Relaxed structures: Ba3Ga2Si2

One point defect at a time was put into Ba3Ga2Si2: Si vacancy; Ga vacancy; Ar interstitial. The perfect cell has 35 atoms. Its lattice was held, and the atoms relaxed.

Ba3Ga2Si2 (Immm), relaxed in r2SCAN:
{"group": "Immm", "cell": {"a": 4.266, "b": 5.078, "c": 19.768}, "sites": [["Ba", "2a", 0, 0, 0], ["Ba", "4j", 0, 0.5, 0.3169], ["Ga", "4i", 0, 0, 0.4371], ["Si", "4j", 0, 0.5, 0.1314]]}

Ba3Ga2Si2 (Immm), relaxed in PBEsol:
{"group": "Immm", "cell": {"a": 4.211, "b": 4.963, "c": 19.589}, "sites": [["Ba", "2a", 0, 0, 0], ["Ba", "4j", 0, 0.5, 0.3154], ["Ga", "4i", 0, 0, 0.4365], ["Si", "4j", 0, 0.5, 0.1324]]}

A neutral Si vacancy in Ba3Ga2Si2 (Immm), 35-atom cell, relaxed in r2SCAN:
34
Lattice="8.5325 -5.0775 0 4.2662 10.155 0 -6.3993 -2.5388 9.8842" pbc="T T T"
Ba 4.266 0 0.009
Ga 10.666 2.539 1.241
Ga 6.41 2.556 1.239
Ga 6.389 7.599 1.239
Ga 6.38 -2.532 1.267
Ga 2.153 2.532 1.267
Si 4.241 -2.556 2.646
Si 0 2.539 2.615
Si 4.291 2.556 2.646
Si 8.534 2.552 2.594
Si 4.264 7.603 2.594
Ba 6.419 -5.082 3.611
Ba 2.122 -0.023 3.63
Ba 6.411 0.023 3.63
Ba 2.114 5.082 3.611
Ba 6.399 5.078 3.575
Ba -0.029 -2.539 6.287
Ba 4.357 -2.508 6.293
Ba 0 2.539 6.253
Ba 4.175 2.508 6.293
Ba 0.029 7.617 6.287
Si -2.047 -0.023 7.271
Si 2.155 -0.036 7.291
Si 6.378 0.036 7.291
Si 2.047 5.1 7.271
Ga -0.07 -5.082 8.607
Ga -4.196 0.004 8.607
Ga 0.039 -0.021 8.625
Ga -0.039 5.098 8.625
Ga 4.266 0 8.653
Ba 2.13 -7.546 9.856
Ba 2.136 -2.609 9.856
Ba -2.134 2.539 9.877
Ba 2.134 2.539 9.877

A neutral Si vacancy in Ba3Ga2Si2 (Immm), 35-atom cell, relaxed in PBEsol:
34
Lattice="8.422 -4.9632 0 4.211 9.9265 0 -6.3165 -2.4816 9.7945" pbc="T T T"
Ba 4.211 0 0.006
Ga 6.32 2.504 1.24
Ga 10.528 2.482 1.242
Ga 6.314 7.422 1.24
Ga 6.306 -2.475 1.269
Ga 2.116 2.475 1.269
Si 4.196 -2.502 2.629
Si 0 2.482 2.61
Si 4.227 2.502 2.629
Si 8.423 2.495 2.591
Si 4.21 7.432 2.591
Ba 6.333 -4.967 3.61
Ba 2.096 -0.024 3.626
Ba 6.326 0.024 3.626
Ba 2.089 4.967 3.61
Ba 6.317 4.963 3.584
Ba -0.024 -2.476 6.196
Ba 4.286 -2.454 6.199
Ba 0 2.482 6.167
Ba 4.136 2.454 6.199
Ba 0.024 7.439 6.196
Si -2.05 -0.019 7.174
Si 2.122 -0.028 7.199
Si 6.3 0.028 7.199
Si 2.05 4.982 7.174
Ga -0.045 -4.969 8.526
Ga -4.166 0.006 8.526
Ga 0.024 -0.017 8.538
Ga -0.024 4.98 8.538
Ga 4.211 0 8.559
Ba 2.107 -7.399 9.782
Ba 2.104 -2.527 9.782
Ba -2.104 2.486 9.784
Ba 2.104 2.477 9.784

A neutral Ga vacancy in Ba3Ga2Si2 (Immm), 35-atom cell, relaxed in r2SCAN:
34
Lattice="8.5325 -5.0775 0 4.2662 10.155 0 -6.3993 -2.5388 9.8842" pbc="T T T"
Ba 4.266 5.078 0.021
Ga 2.177 2.48 1.225
Ga 6.421 2.5 1.216
Ga 10.644 2.577 1.216
Ga 6.356 7.675 1.225
Ga 6.399 -2.539 1.502
Si 4.293 2.525 2.586
Si 8.532 2.539 2.562
Si 4.239 7.63 2.586
Si 4.198 -2.521 2.658
Si 0.068 2.521 2.658
Ba 2.115 5.084 3.587
Ba 6.417 5.071 3.587
Ba 6.366 -5.168 3.681
Ba 2.133 0 3.655
Ba 6.432 0.09 3.681
Ba 4.295 -2.515 6.245
Ba -0.028 2.515 6.245
Ba 0 7.616 6.227
Ba 0.022 -2.723 6.367
Ba 4.244 2.723 6.367
Si 2.356 -5.064 7.166
Si 1.91 5.064 7.166
Si -2.047 -0.036 7.314
Si 2.133 0 7.296
Si 6.313 0.036 7.314
Ga -4.171 -0.022 8.586
Ga 0.046 -0.008 8.642
Ga 4.22 0.008 8.642
Ga -0.095 5.099 8.586
Ba 2.074 -7.473 9.84
Ba -2.074 -2.682 9.84
Ba 2.107 -2.682 9.838
Ba 2.16 2.682 9.838

A neutral Ga vacancy in Ba3Ga2Si2 (Immm), 35-atom cell, relaxed in PBEsol:
34
Lattice="8.422 -4.9632 0 4.211 9.9265 0 -6.3165 -2.4816 9.7945" pbc="T T T"
Ba 4.211 4.963 0.023
Ga 2.152 2.405 1.222
Ga 6.335 2.447 1.218
Ga 10.509 2.517 1.218
Ga 6.27 7.521 1.222
Ga 6.317 -2.482 1.517
Si 4.137 -2.476 2.637
Si 0.074 2.476 2.637
Si 4.235 2.459 2.581
Si 8.422 2.482 2.559
Si 4.187 7.467 2.581
Ba 2.106 0 3.641
Ba 2.1 4.974 3.584
Ba 6.322 4.952 3.584
Ba 6.283 -5.052 3.678
Ba 6.35 0.089 3.678
Ba 0 7.445 6.149
Ba 4.242 -2.46 6.159
Ba -0.031 2.46 6.159
Ba 0.021 -2.634 6.264
Ba 4.19 2.634 6.264
Si 2.279 -4.957 7.115
Si 1.932 4.957 7.115
Si -2.034 -0.032 7.219
Si 2.106 0 7.204
Si 6.245 0.032 7.219
Ga -4.133 -0.008 8.504
Ga -0.078 4.971 8.504
Ga 0.042 0.006 8.554
Ga 4.169 -0.006 8.554
Ba 2.032 -7.313 9.739
Ba -2.032 -2.613 9.739
Ba 2.073 -2.606 9.752
Ba 2.138 2.606 9.752

A neutral Ar interstitial in Ba3Ga2Si2 (Immm), 35-atom cell, relaxed in r2SCAN:
36
Lattice="8.5325 -5.0775 0 4.2662 10.155 0 -6.3993 -2.5388 9.8842" pbc="T T T"
Ba 4.266 5.078 0.04
Ga 6.399 -2.539 1.207
Ga 6.389 2.504 1.243
Ga 10.676 2.574 1.243
Ga 2.153 2.49 1.263
Ga 6.379 7.665 1.263
Si 4.293 -2.493 2.568
Si -0.027 2.493 2.568
Si 4.28 2.484 2.61
Si 8.532 2.539 2.56
Si 4.253 7.671 2.61
Ba 1.922 5.065 3.434
Ba 6.611 5.09 3.434
Ba 6.418 -5.071 3.62
Ba 2.133 0 3.616
Ba 6.381 -0.007 3.62
Ar 4.266 5.078 5.164
Ba 4.262 -2.548 6.273
Ba -0.019 -2.323 6.337
Ba 4.286 2.323 6.337
Ba 0.005 2.548 6.273
Ba 0 7.616 6.277
Si -2.145 0.044 7.33
Si 2.133 0 7.331
Si 6.411 -0.044 7.33
Si 2.233 -5.076 7.35
Si 2.033 5.076 7.35
Ga 0 -5.078 8.599
Ga 4.272 -0.054 8.678
Ga -4.24 0.012 8.695
Ga -0.006 0.054 8.678
Ga -0.026 5.065 8.695
Ba 2.129 -7.612 9.883
Ba -2.129 -2.543 9.883
Ba 2.123 -2.548 9.86
Ba 2.143 2.548 9.86

A neutral Ar interstitial in Ba3Ga2Si2 (Immm), 35-atom cell, relaxed in PBEsol:
36
Lattice="8.422 -4.9632 0 4.211 9.9265 0 -6.3165 -2.4816 9.7945" pbc="T T T"
Ba 4.211 4.963 0.056
Ga 6.317 -2.482 1.193
Ga 6.303 2.444 1.247
Ga 10.541 2.52 1.247
Ga 2.122 2.419 1.262
Ga 6.301 7.507 1.262
Si 4.243 -2.423 2.554
Si -0.032 2.423 2.554
Si 4.219 2.436 2.613
Si 8.422 2.482 2.553
Si 4.203 7.49 2.613
Ba 1.882 4.943 3.429
Ba 6.54 4.984 3.429
Ba 6.335 -4.957 3.617
Ba 2.106 0 3.62
Ba 6.298 -0.007 3.617
Ar 4.211 4.963 5.116
Ba 4.199 -2.485 6.184
Ba 0.012 2.485 6.184
Ba 0 7.445 6.192
Ba -0.024 -2.251 6.254
Ba 4.235 2.251 6.254
Si 6.332 -0.06 7.248
Si -2.121 0.06 7.248
Si 2.199 -4.964 7.256
Si 2.106 0 7.257
Si 2.012 4.964 7.256
Ga 0 -4.963 8.492
Ga 4.22 -0.066 8.595
Ga -4.186 0.025 8.607
Ga -0.009 0.066 8.595
Ga -0.025 4.938 8.607
Ba -2.101 -2.484 9.785
Ba 2.095 -2.49 9.773
Ba 2.116 2.49 9.773
Ba 6.312 2.484 9.785
